Relaxed structures: amorphous As15Ge6S79

A learned potential made each cell by melting and quenching, and DFT then relaxed it at 0 K.

A cell of the glass, with its volume free (As16Ge6S82), relaxed in r2SCAN+rVV10:
104
Lattice="14.1367 0 0 0 14.1367 0 0 0 14.1367" pbc="T T T"
S 0.226 0.477 0.01
S 6.719 2.75 0.341
S 1.827 3.975 0.823
S 5.509 9.603 0.823
S 12.053 3.772 0.856
As 13.352 10.849 0.904
S 13.229 7.499 1.072
S 2.724 12.77 1.224
S 5.362 3.752 1.488
As 10.55 2.227 1.63
S 12.033 9.093 1.554
S 11.748 12.381 1.566
As 3.53 8.869 1.769
S 9.883 6.62 2.07
S 8.042 7.406 2.306
S 4.112 6.748 2.408
As 6.517 0.116 2.609
S 0.425 7.299 2.616
S 9.022 3.575 2.741
S 0.583 10.732 2.74
S 8.69 13.552 2.741
S 1.431 12.594 2.785
S 5.519 12.263 3.277
S 13.039 0.589 3.435
S 10.07 5.142 3.509
S 12.139 12.875 3.503
S 2.769 1.606 3.619
S 8.296 9.098 3.58
S 11.525 1.929 3.669
S 2.89 3.646 3.931
S 3.739 9.532 3.94
S 13.781 4.499 4.201
S 13.567 6.534 4.238
S 6.562 1.236 4.528
As 3.322 7.36 4.469
S 8.803 12.537 4.536
S 9.563 8.423 4.997
S 1.396 4.13 5.231
S 5.326 12.263 5.33
S 3.359 0.836 5.434
Ge 7.127 13.533 5.671
S 5.054 6.925 5.9
S 8.542 7.133 6.244
S 1.748 12.227 6.293
S 1.699 0.155 6.423
S 11.192 3.557 6.617
S 10.948 0.158 6.806
S 13.039 2.701 6.931
S 4.144 5.375 6.885
S 6.804 9.952 7.128
S 11.672 6.689 7.551
S 7.398 14.022 7.812
S 13.667 6.42 8
S 10.829 4.897 8.103
As 8.303 8.482 8.057
S 3.42 9.505 8.094
S 4.914 2.025 8.176
S 2.779 6.141 8.224
Ge 2.769 11.625 8.209
Ge 9.497 13.473 8.241
S 10.059 11.32 8.339
As 12.093 1.253 8.461
S 13.326 13.498 8.497
S 4.784 12.484 8.606
S 2.85 2.757 8.654
As 5.441 10.278 8.907
S 6.867 7.059 9.128
S 12.539 9.662 9.394
S 6.035 2.874 9.554
S 0.776 13.769 9.875
S 13.846 6.512 10.039
As 0.36 8.72 10.034
S 1.441 11.86 10.033
As 3.945 5.707 10.096
S 9.086 10.751 10.062
S 9.671 0.18 10.311
S 2.969 3.55 10.456
S 9.997 6.569 10.904
S 6.419 1.553 11.158
S 12.413 3.729 11.177
Ge 7.766 6.824 11.178
Ge 9.835 12.389 11.428
S 12.794 1.779 11.64
As 11.923 9.708 11.573
As 4.427 0.705 11.688
S 2.813 6.875 11.73
S 4.053 8.49 11.946
S 6.66 5.046 11.951
S 11.938 11.993 12.034
S 14.075 9.278 12.204
S 6.585 11.935 12.265
As 0.867 1.79 12.411
S 7.511 8.529 12.607
S 9.318 3.025 12.71
S 10.677 6.456 12.846
Ge 11.179 4.235 12.988
S 5.342 13.274 13.148
S 0.816 4.001 13.192
S 8.435 12.239 13.174
As 5.583 7.82 13.577
S 3.625 1.569 13.692
S 1.41 12.999 13.747
As 7.975 4.494 13.779
As 3.834 3.824 13.89

A cell of the glass, with its volume free (As14Ge6S77), relaxed in r2SCAN+rVV10:
97
Lattice="13.7753 0 0 0 13.7753 0 0 0 13.7753" pbc="T T T"
S 0.371 8.449 0.018
S 11.483 12.897 0.043
S 6.681 3.092 0.236
S 13.645 4.918 0.627
S 6.497 5.171 0.61
S 8.219 6.262 0.593
S 2.861 3.423 0.669
S 12.913 9.833 0.813
S 3.437 7.525 1.249
As 8.099 9.436 1.248
S 8.318 11.699 1.281
Ge 4.847 10.303 1.79
S 6.069 2.114 1.917
As 11.35 3.446 1.893
S 12.21 5.572 1.937
S 0.19 12.739 1.945
S 12.098 13.508 1.991
As 1.549 4.593 2.151
S 2.958 9.227 2.326
S 4.753 12.483 2.305
S 9.175 3.828 2.51
S 13.733 10.77 2.484
S 6.426 9.04 2.691
Ge 6.94 12.664 2.734
S 7.627 1.046 2.792
S 9.623 8.719 2.891
S 0.989 2.619 3.096
S 10.501 10.392 3.597
S 4.429 4.505 3.941
S 9.07 4.774 4.318
S 4.418 6.421 4.594
S 6.982 11.703 4.745
As 4.392 1.349 4.982
Ge 9.163 11.356 5.137
S 2.401 0.24 5.154
S 12.11 3.172 5.241
As 0.678 3.201 5.288
S 0.799 5.47 5.314
S 10.064 13.398 5.279
S 7.905 3.698 5.573
S 3.813 3.472 5.667
S 6.132 6.743 5.659
S 13.138 11.44 5.7
S 11.06 7.497 5.792
As 8.174 0.527 6.218
S 13.704 9.483 6.203
S 9.041 2.529 6.859
S 3.231 11.251 6.891
S 5.02 0.555 7.002
Ge 11.94 4.463 7.045
S 9.033 10.212 7.034
S 10.357 6.095 7.069
S 12.2 8.625 7.2
S 0.248 5.353 7.301
As 2.912 13.454 7.291
S 13.674 12.513 7.355
As 5.267 6.225 7.707
As 7.331 11.422 7.981
S 6.522 4.431 8.277
S 8.304 13.447 8.344
S 2.728 8.284 8.473
S 12.035 13.122 8.454
S 6.415 7.891 8.797
As 2.32 10.495 8.843
S 11.431 3.312 8.932
S 11.094 11.555 9.311
As 0.545 1.989 9.36
S 2.708 2.806 9.361
Ge 4.534 8.578 9.769
S 2.592 4.788 9.879
S 13.077 3.742 10.085
S 7.774 10.585 10.123
S 4.163 10.716 10.222
S 11.084 7.768 10.453
As 5.766 0.666 10.561
As 6.403 4.384 10.557
S 12.658 9.031 10.613
S 7.328 2.313 10.75
S 8.513 5.122 11.019
S 12.015 10.939 11.058
S 1.793 13.213 11.122
S 8.386 12.195 11.216
S 0.416 0.927 11.388
S 4.597 7.293 11.595
S 1.829 5.028 11.733
S 6.78 13.083 12.108
S 4.353 1.344 12.249
As 8.331 7.061 12.161
S 10.6 7.163 12.397
S 1.603 9.4 12.412
S 11.142 2.086 12.516
S 3.233 13.459 12.579
S 3.405 4.861 13.123
Ge 3.606 8.623 13.076
S 10.088 0.422 13.226
S 5.057 10.289 13.356
S 10.399 3.636 13.577

A cell of the glass, with its volume free (As16Ge6S81), relaxed in r2SCAN+rVV10:
103
Lattice="14.0708 0 0 0 14.0708 0 0 0 14.0708" pbc="T T T"
As 7.93 5.608 0.334
S 0.304 3.932 0.845
S 0.199 12.929 0.777
As 7.288 0.65 1.095
S 10.863 11.388 1.235
S 3.431 9.15 1.419
S 12.976 6.614 1.479
S 6.912 12.477 1.519
As 9.95 8.42 1.632
S 11.014 3.887 1.705
S 3.822 4.94 1.905
S 8.589 6.674 2.194
As 5.626 8.947 2.224
S 12.867 4.672 2.337
As 4.02 1.339 2.434
S 11.941 7.781 2.734
S 6.225 1.702 2.785
S 5.552 5.546 2.807
S 2.272 8.301 2.816
As 0.569 13.898 2.814
As 11.155 0.615 3.094
S 13.224 1.551 3.207
S 10.266 2.809 3.22
S 3.7 13.273 3.185
S 13.158 10.69 3.292
S 2.552 4.18 3.36
Ge 5.751 12.414 3.402
S 9.515 9.665 3.515
S 5.294 7.316 3.775
S 13.118 12.611 3.945
S 5.501 10.296 4.068
S 3.526 2.641 4.282
S 2.089 9.746 4.345
S 0.114 9.674 4.781
S 8.649 8.402 4.868
S 6.813 13.44 5.084
S 9.084 5.28 5.23
S 10.444 0.638 5.293
As 10.357 7.117 5.666
S 10.011 12.794 5.857
S 1.15 0.523 6.097
S 9.966 3.875 6.396
S 3.971 5.356 6.407
S 13.695 3.385 6.947
S 4.013 11.481 6.871
Ge 6.072 12.367 6.899
S 2.969 0.73 7.013
S 6.705 3.235 7.013
S 11.598 12.079 6.972
S 13.754 1.34 7.269
S 3.749 7.225 7.268
S 7.539 10.707 7.281
S 9.945 7.261 7.922
S 5.662 7.555 7.861
S 0.583 8.456 7.853
S 12.697 8.867 7.986
S 1.132 4.098 8.113
Ge 5.142 4.405 8.115
As 8.526 3.919 8.171
S 5.937 0.033 8.324
As 2.883 12.881 8.251
S 11.824 7.005 8.612
S 11.715 13.115 8.721
S 9.056 1.79 8.822
As 1.839 9.755 9.347
S 3.996 2.924 9.399
S 5.834 6.148 9.374
Ge 7.909 10.793 9.472
S 10.978 2.118 9.557
S 4.592 13.357 9.673
S 9.946 9.921 9.852
S 0.459 3.907 10.069
S 0.099 10.992 10.061
Ge 10.484 12.038 10.299
S 8.364 12.816 10.274
S 11.008 4 10.375
S 6.178 9.788 10.485
As 0.735 6.032 10.745
S 4.481 3.419 11.342
S 2.338 8.728 11.351
S 7.48 3.693 11.638
S 12.576 8.252 11.637
As 7.034 1.452 11.687
S 1.799 13.657 11.825
S 12.937 6.286 12.045
S 2.838 10.566 12.072
As 0.761 11.602 12.13
Ge 9.638 3.895 12.152
S 11.609 12.417 12.165
S 9.062 0.689 12.42
S 2.777 3.68 12.428
S 2.325 5.652 12.44
S 6.583 10.169 12.479
S 9.822 5.888 13.128
S 7.812 8.694 13.089
S 13.089 1.39 13.245
S 13.415 3.413 13.254
S 13.047 9.332 13.336
S 6.517 7.067 13.394
As 10.938 10.517 13.375
S 5.762 1.163 13.576
S 9.904 2.164 13.566
As 1.139 0.584 13.713

A cell of the glass, with its volume free (As14Ge6S77), relaxed in r2SCAN+rVV10:
97
Lattice="13.7991 0 0 0 13.7991 0 0 0 13.7991" pbc="T T T"
S 3.153 1.993 0.06
S 1.513 5.171 0.259
S 1.798 12.833 0.314
S 7.976 1.403 0.406
S 11.174 13.412 0.4
S 7.585 5.885 0.635
S 0.003 2.069 0.704
S 7.932 13.2 0.8
S 6.1 9.451 0.983
S 0.398 11.593 1.12
S 10.015 8.27 1.193
As 1.801 0.963 1.576
Ge 6.249 7.317 1.711
S 5.073 0.236 1.959
S 4.308 6.207 1.993
As 9.118 6.44 2.268
S 1.35 10.211 2.346
S 11.145 3.417 2.626
Ge 11.02 13.31 2.647
As 13.161 4.509 2.71
S 4.505 12.316 2.904
S 4.815 1.958 3.087
S 10.794 11.168 3.266
S 3.254 7.303 3.374
S 12.845 0.406 3.543
S 7.499 7.495 3.544
S 9.511 0.814 3.605
S 12.741 6.55 3.682
S 6.253 11.641 3.817
S 0.481 10.343 4.183
As 11.36 2.003 4.382
S 6.232 1.835 4.567
S 13.772 3.695 4.741
S 10.114 8.26 4.995
S 3.158 6.17 5.075
S 10.738 11.555 5.302
S 2.306 13.441 5.395
S 3.791 9.995 5.544
As 8.964 10.163 5.532
S 10.519 4.848 5.617
As 12.697 5.55 5.712
Ge 1.896 11.247 5.698
S 6.139 12.323 5.705
S 6.191 5.1 5.793
S 11.828 8.481 6.087
S 4.814 6.551 6.239
S 5.114 1.729 6.29
S 5.183 10.757 6.782
S 13.23 13.58 7.227
S 7.906 2.743 7.34
As 9.314 5.793 7.302
S 0.922 8.591 7.285
Ge 1.585 0.394 7.373
S 1.668 2.634 7.373
As 5.788 3.584 7.438
S 0.672 10.568 7.522
S 8.947 9.745 7.758
Ge 10.862 8.609 8.145
S 9.232 13.725 8.304
S 8.99 3.925 8.585
S 10.74 12.363 8.692
S 3.032 13.214 8.739
S 10.745 6.52 8.907
S 2.303 7.908 8.853
S 12.408 13.398 9.163
S 3.175 9.547 9.544
Ge 1.626 2.86 9.585
S 12.129 9.679 9.668
S 12.361 3.6 9.822
S 6.1 13.424 9.754
S 0.314 4.663 9.996
S 7.433 8.103 10.125
S 5.618 11.523 10.243
S 3.698 2.582 10.396
As 8.297 13.554 10.368
S 0.785 1.076 10.655
S 7.261 6.125 10.705
As 2.979 0.426 10.79
S 5.328 5.536 10.803
S 8.068 1.969 10.936
S 12.843 8.184 10.898
S 2.006 10.416 11.059
S 11.881 2.845 11.7
S 8.013 9.21 11.753
As 2.459 6.248 12.333
S 5.464 11.542 12.336
S 6.82 1.79 12.541
As 5.857 9.286 12.541
S 10.422 3.949 12.599
S 12.144 8.631 12.75
S 4.668 5.745 12.777
S 2.784 9.731 12.831
As 1.355 3.128 13.02
As 10.312 7.287 12.989
S 1.787 8.097 13.511
S 9.538 12.301 13.644
S 11.335 5.362 13.793

A cell of the glass, with its volume free (As16Ge6S81), relaxed in r2SCAN+rVV10:
103
Lattice="14.0455 0 0 0 14.0455 0 0 0 14.0455" pbc="T T T"
S 11.897 1.653 0.012
S 3.489 4.302 0.075
S 4.78 8.571 0.085
S 13.85 8.433 0.347
S 7.486 10.24 0.42
S 7.298 2.979 0.534
S 0.795 10.138 0.692
S 10.37 7.32 1.372
S 10.449 9.351 1.542
Ge 13.951 4.413 1.582
S 13.519 11.301 1.945
Ge 3.028 3.31 2.014
S 4.633 7.765 1.977
S 0.456 13.044 2.025
S 7.052 13.756 2.144
S 4.163 1.393 2.191
S 0.924 2.521 2.19
S 1.229 6.125 2.169
Ge 6.357 1.889 2.254
S 11.853 4.436 2.28
S 8.632 6.736 2.315
As 5.299 9.637 3.126
S 3.526 12.366 3.265
S 9.728 2.242 3.458
As 11.964 2.611 3.618
S 3.562 4.705 3.652
S 1.709 13.087 3.722
S 6.79 3.276 3.914
S 3.329 10.372 3.951
S 7.173 13.103 4.081
S 8.997 6.775 4.318
S 12.4 8.64 4.293
S 0.311 8.971 4.43
S 9.181 13.207 4.544
As 8.23 8.88 4.862
As 4.75 3.311 4.967
S 5.99 8.544 4.977
S 9.482 1.085 5.151
S 3.106 7.398 5.295
S 11.711 3.607 5.632
As 0.9 7.126 5.651
S 12.728 12.857 5.735
S 0.25 1.557 5.799
S 11.562 9.732 6.055
S 13.684 3.421 6.26
S 5.611 4.928 6.361
S 12.971 10.95 6.648
S 5.961 1.235 6.901
Ge 3.872 6.162 7.027
S 8.577 8.217 6.997
S 4.826 11.039 7.097
S 2.992 13.983 7.293
As 13.543 0.078 7.442
S 6.777 11.588 7.354
S 4.112 1.565 7.79
S 2.408 4.686 7.836
S 1.015 7.917 7.797
S 11.568 1.019 8.12
S 7.369 0.836 8.332
Ge 8.01 9.947 8.302
S 1.914 11.064 8.3
S 9.845 11.241 8.429
As 0.538 5.817 8.547
S 4.545 7.631 8.556
S 8.4 2.57 8.687
As 3.777 12.332 8.662
S 11.406 4.275 9.063
As 6.591 6.868 9.177
S 12.328 8.204 9.325
S 0.371 2.55 9.411
S 0.504 11.783 9.558
As 12.169 2.283 9.905
As 9.408 12.817 10.048
S 7.229 8.86 10.105
S 10.596 8.45 10.284
S 5.77 4.099 10.73
S 1.065 6.187 10.741
As 7.915 3.318 10.812
S 4.472 1.109 10.936
S 11.52 5.315 10.904
S 6.13 12.059 10.928
S 9.918 6.462 11.015
Ge 13.868 8.064 11.036
S 11.296 11.935 11.093
As 2.289 0.46 11.192
S 1.217 2.467 11.276
S 6.146 6.031 11.278
S 1.694 9.302 11.252
S 1.075 11.214 11.493
S 8.116 11.643 11.487
S 7.616 1.218 11.632
S 5.037 12.21 12.6
S 12.743 0.259 12.84
S 12.525 8.561 12.788
S 11.473 12.633 12.976
As 4.817 0.478 13.057
S 10.379 2.66 13.097
S 2.571 0.368 13.433
S 0.009 4.871 13.466
S 6.711 8.442 13.59
As 8.594 1.345 13.675
As 1.931 5.992 14.038
S 9.43 10.113 13.962

A cell of the glass, with its volume free (As14Ge6S77), relaxed in r2SCAN+rVV10:
97
Lattice="13.8074 0 0 0 13.8074 0 0 0 13.8074" pbc="T T T"
Ge 11.979 11.122 0.18
As 11.458 1.803 0.265
S 4.781 4.417 0.318
S 13.771 12.432 0.381
S 8.131 0.029 0.686
S 8.31 3.452 1.019
As 13.027 5.047 1.13
S 1.6 9.433 1.25
S 3.038 12.675 1.386
S 7.524 9.617 1.453
S 13.102 1.62 1.826
S 10.01 2.702 1.821
S 4.306 5.767 1.89
S 10.582 11.288 1.936
As 9.702 9.139 1.977
As 1.198 11.581 2.11
S 11.356 6.148 2.158
S 5.557 1.264 2.296
As 7.002 13.382 2.645
S 13.149 3.426 2.761
S 6.58 8.413 2.809
Ge 3.689 0.298 2.988
S 2.287 2.034 3.102
S 5.085 4.789 3.469
S 2.892 7.878 3.879
S 12.955 9.365 3.858
As 10.766 4.865 3.999
S 8.393 0.502 4.214
S 8 2.536 4.225
Ge 3.397 3.547 4.344
As 12.447 11.548 4.322
S 6.287 9.52 4.522
S 9.064 6.305 4.565
S 2.797 9.819 4.56
S 8.911 11.134 4.674
S 1.597 4.792 4.882
S 4.052 12.972 4.866
Ge 0.733 9.626 5.427
S 12.111 5.835 5.563
S 7.974 9.453 5.645
Ge 2.406 6.698 5.721
S 10.568 11.545 5.728
As 10.57 7.493 5.789
S 4.533 2.568 5.978
S 13.448 2.232 6.208
S 7.75 3.011 6.178
S 0.088 11.599 6.159
As 3.241 0.716 6.297
S 11.826 1.082 6.714
S 9.603 3.669 6.817
S 0.866 7.885 6.841
S 4.104 6.267 7.12
S 4.614 8.213 7.484
S 5.973 12.559 7.636
S 0.867 2.561 7.837
S 7.743 13.601 7.764
S 10.571 2.207 7.893
S 10.098 6.981 8.005
S 4.414 13.792 8.119
S 0.581 4.541 8.296
S 11.725 9.576 8.558
S 9.73 8.831 8.719
S 11.493 11.575 8.703
S 2.889 10.73 8.765
S 6.265 3.724 9.101
S 6.684 5.699 9.214
As 3.509 8.657 9.427
S 1.11 13.335 9.367
S 4.268 3.342 9.479
S 8.52 13.196 9.632
S 13.357 4.684 10.079
S 5.573 9.056 10.332
S 9.598 3.895 10.466
S 13.442 0.141 10.646
As 2.054 11.695 10.667
Ge 12.417 11.948 10.714
S 8.154 0.91 10.968
S 0.175 10.401 11.021
S 4.863 0.192 11.065
S 7.045 6.242 11.204
S 9.867 2.016 11.262
S 0.837 5.601 11.353
As 4.467 2.419 11.535
S 2.211 2.208 11.725
As 7.854 4.279 11.927
S 5.203 10.285 11.921
S 10.832 12.002 12.286
S 3.711 5.274 12.638
As 1.748 4.106 12.891
S 5.078 13.419 13.028
S 12.222 3.749 13.238
S 2.434 9.37 13.241
S 6.925 12.592 13.407
S 4.544 9.209 13.513
S 10.165 8.638 13.614
S 12.197 8.894 13.686
S 8.705 5.21 13.799
